Relaxed structures: Fm-3m Ca(100) on Fd-3m HfMo2(100)

2 cells of Ca(100) on 1 of HfMo2(100), with [010] along [011]; the film is strained by −4.1% and −4.1% in the plane and +5.9% along its normal. The learned potential PET-MAD placed the film on the substrate, for up to three pairs of terminations. DFT then relaxed up to 6 Å on each side of the interface, with the rest of the substrate held and the rest of the film rigid, and the same atoms of each slab alone.

The interface (10 Ca, 7 Hf and 14 Mo atoms), relaxed in r2SCAN+rVV10:
31
Lattice="5.3282 0 0 0 5.3282 0 0 0 40.32" pbc="T T F"
Hf 0.024 2.668 7.2
Mo 2.662 1.257 7.943
Mo 2.671 4.07 7.945
Hf 0.009 0.003 8.868
Mo 1.336 2.664 9.788
Mo 4.005 2.664 9.782
Hf 2.667 0.001 10.704
Mo 0.001 1.327 11.643
Mo 0.001 3.995 11.642
Hf 2.664 2.664 12.577
Mo 1.332 0 13.519
Mo 3.996 0 13.519
Hf 0 2.664 14.448
Mo 2.664 1.336 15.406
Mo 2.664 3.993 15.406
Hf 0 0 16.289
Mo 1.35 2.664 17.312
Mo 3.977 2.664 17.312
Hf 2.664 0.001 18.189
Mo 0 1.201 19.028
Mo 5.327 4.127 19.028
Ca 2.663 2.664 20.592
Ca 5.327 5.327 21.822
Ca 5.327 2.662 24.461
Ca 2.663 5.326 24.525
Ca 2.663 2.662 27.364
Ca 5.327 5.326 27.364
Ca 5.327 2.663 30.266
Ca 2.663 5.327 30.266
Ca 0.002 0.001 33.084
Ca 2.666 2.665 33.084

The slab of Fd-3m HfMo2(100) alone (7 Hf and 14 Mo atoms), relaxed in r2SCAN+rVV10:
21
Lattice="5.3282 0 0 0 5.3282 0 0 0 25.6" pbc="T T F"
Hf 0.024 2.668 6.884
Mo 2.662 1.257 7.627
Mo 2.671 4.07 7.629
Hf 0.009 0.003 8.552
Mo 1.336 2.664 9.472
Mo 4.005 2.664 9.466
Hf 2.667 0.001 10.389
Mo 0.001 1.327 11.327
Mo 0.001 3.995 11.326
Hf 2.664 2.664 12.261
Mo 1.332 0 13.203
Mo 3.996 0 13.203
Hf 0 2.663 14.135
Mo 2.664 1.328 15.088
Mo 2.664 4.001 15.091
Hf 0 0.001 15.979
Mo 1.353 2.664 16.993
Mo 3.974 2.664 16.993
Hf 2.664 5.321 17.857
Mo 0.002 1.097 18.684
Mo 5.327 4.228 18.737

The strained slab of Fm-3m Ca(100) alone (10 Ca atoms), relaxed in r2SCAN+rVV10:
10
Lattice="5.3282 0 0 0 5.3282 0 0 0 25.6" pbc="T T F"
Ca 2.664 2.662 7.083
Ca 5.328 5.326 7.083
Ca 5.325 2.66 9.9
Ca 2.661 5.324 9.9
Ca 2.66 2.659 12.796
Ca 5.324 5.323 12.796
Ca 5.324 2.66 15.698
Ca 2.66 5.325 15.698
Ca 2.663 2.662 18.517
Ca 5.327 5.326 18.517

The interface (10 Ca, 7 Hf and 14 Mo atoms), relaxed in r2SCAN+rVV10:
31
Lattice="5.3282 0 0 0 5.3282 0 0 0 40.32" pbc="T T F"
Mo 2.658 1.357 7.442
Hf 0.003 0.067 8.211
Mo 3.989 2.65 8.952
Mo 1.343 2.651 8.955
Hf 2.667 0.009 9.924
Mo 0.002 3.992 10.813
Mo 0.002 1.338 10.885
Hf 2.663 2.676 11.793
Mo 1.332 0 12.719
Mo 3.996 0 12.719
Hf 0 2.664 13.661
Mo 2.666 1.329 14.608
Mo 2.667 3.995 14.59
Hf 5.316 5.317 15.542
Mo 1.311 2.653 16.427
Mo 4.001 2.654 16.515
Hf 2.64 5.314 17.393
Mo 5.307 1.321 18.407
Mo 5.319 3.978 18.395
Hf 2.64 2.652 19.131
Mo 1.293 5.321 19.964
Ca 3.761 5.322 21.253
Ca 0.663 2.658 21.589
Ca 0.851 5.324 24.261
Ca 3.449 2.661 24.35
Ca 0.804 2.663 27.207
Ca 3.469 5.327 27.207
Ca 0.805 -0.001 30.109
Ca 3.469 2.664 30.109
Ca 3.471 0.001 32.928
Ca 0.807 2.665 32.928

The slab of Fd-3m HfMo2(100) alone (7 Hf and 14 Mo atoms), relaxed in r2SCAN+rVV10:
21
Lattice="5.3282 0 0 0 5.3282 0 0 0 25.6" pbc="T T F"
Mo 2.658 1.357 6.58
Hf 0.003 0.067 7.35
Mo 3.989 2.65 8.09
Mo 1.343 2.651 8.094
Hf 2.667 0.009 9.062
Mo 0.002 1.338 10.023
Mo 0.002 3.992 9.951
Hf 2.663 2.676 10.931
Mo 1.332 0 11.858
Mo 3.996 0 11.858
Hf 0 2.664 12.799
Mo 2.663 3.992 13.736
Mo 2.663 1.329 13.753
Hf 5.313 5.32 14.682
Mo 1.306 2.659 15.572
Mo 3.986 2.655 15.671
Hf 2.65 5.317 16.537
Mo 0.034 1.307 17.517
Mo 0.039 3.999 17.512
Hf 2.587 2.653 18.274
Mo 1.295 5.322 19.073

The interface (10 Ca, 7 Hf and 14 Mo atoms), relaxed in r2SCAN+rVV10:
31
Lattice="5.3282 0 0 0 5.3282 0 0 0 40.32" pbc="T T F"
Mo 2.673 1.129 7.444
Mo 2.672 4.164 7.424
Hf 0.011 0.002 8.298
Mo 1.333 2.67 9.154
Mo 4.009 2.666 9.157
Hf 2.67 5.327 10.141
Mo 0.003 1.328 11.032
Mo 0.003 3.996 11.039
Hf 2.665 2.665 11.982
Mo 1.332 0 12.918
Mo 3.996 0 12.918
Hf 0 2.664 13.86
Mo 2.664 1.335 14.787
Mo 2.664 3.993 14.789
Hf 0.001 0 15.739
Mo 1.316 2.664 16.67
Mo 4.015 2.664 16.667
Hf 2.667 5.327 17.532
Mo 0.006 1.236 18.602
Mo 0.004 4.092 18.614
Hf 2.677 2.662 19.203
Ca 2.675 5.322 21.03
Ca 0.012 2.655 21.513
Ca 2.676 2.656 24.209
Ca 0.012 5.32 24.322
Ca 0.012 2.656 27.174
Ca 2.676 5.32 27.174
Ca 2.676 2.657 30.076
Ca 0.012 5.321 30.076
Ca 0.015 2.659 32.895
Ca 2.679 5.323 32.895

The slab of Fd-3m HfMo2(100) alone (7 Hf and 14 Mo atoms), relaxed in r2SCAN+rVV10:
21
Lattice="5.3282 0 0 0 5.3282 0 0 0 25.6" pbc="T T F"
Mo 2.673 1.129 6.917
Mo 2.672 4.164 6.897
Hf 0.011 0.002 7.771
Mo 1.333 2.67 8.627
Mo 4.009 2.666 8.63
Hf 2.67 5.327 9.614
Mo 0.003 1.328 10.505
Mo 0.003 3.996 10.512
Hf 2.665 2.665 11.455
Mo 1.332 0 12.391
Mo 3.996 0 12.391
Hf 0 2.664 13.333
Mo 2.665 1.341 14.26
Mo 2.665 3.988 14.261
Hf 0 0 15.202
Mo 1.328 2.664 16.159
Mo 4.003 2.664 16.159
Hf 2.664 0 17.011
Mo 0.002 1.245 17.977
Mo 0.001 4.084 17.977
Hf 2.667 2.663 18.712
